Relaxed structures from a DFT study of the gas-phase oxidative addition Pt(acac)2 + H2O → PtH(acac)2(OH); acac: acetylacetonate

They can include metastable forms and fragments. Learned potentials proposed many of the starting structures.

A free molecule (10 C, 16 H, 5 O and 1 Pt atoms, singlet), relaxed in ωB97X-D3(BJ):
32
pbc="F F F"
Pt 0.737 -0.284 0.986
C -2.861 -0.643 3.178
H -2.943 0.405 3.503
H -2.429 -1.215 4.014
H -3.859 -1.036 2.943
C -1.922 -0.725 2.001
O -0.777 -0.195 2.256
C -2.356 -1.324 0.819
H -3.373 -1.715 0.829
C -1.637 -1.472 -0.396
C -2.318 -2.165 -1.554
H -2.116 -1.609 -2.481
H -3.401 -2.272 -1.407
H -1.873 -3.167 -1.664
O -0.459 -1.085 -0.612
C 0.279 3.514 -0.96
H 0.293 4.16 -0.07
H -0.773 3.392 -1.26
H 0.839 3.994 -1.773
C 0.838 2.162 -0.593
O 0.223 1.583 0.354
C 1.955 1.663 -1.295
H 2.357 2.297 -2.085
C 2.606 0.441 -1.087
C 3.792 0.071 -1.939
H 4.051 0.86 -2.656
H 3.562 -0.858 -2.483
H 4.655 -0.133 -1.287
O 2.311 -0.452 -0.217
H 1.628 0.277 2.093
O 1.073 -2.093 1.632
H 1.895 -2.377 1.212
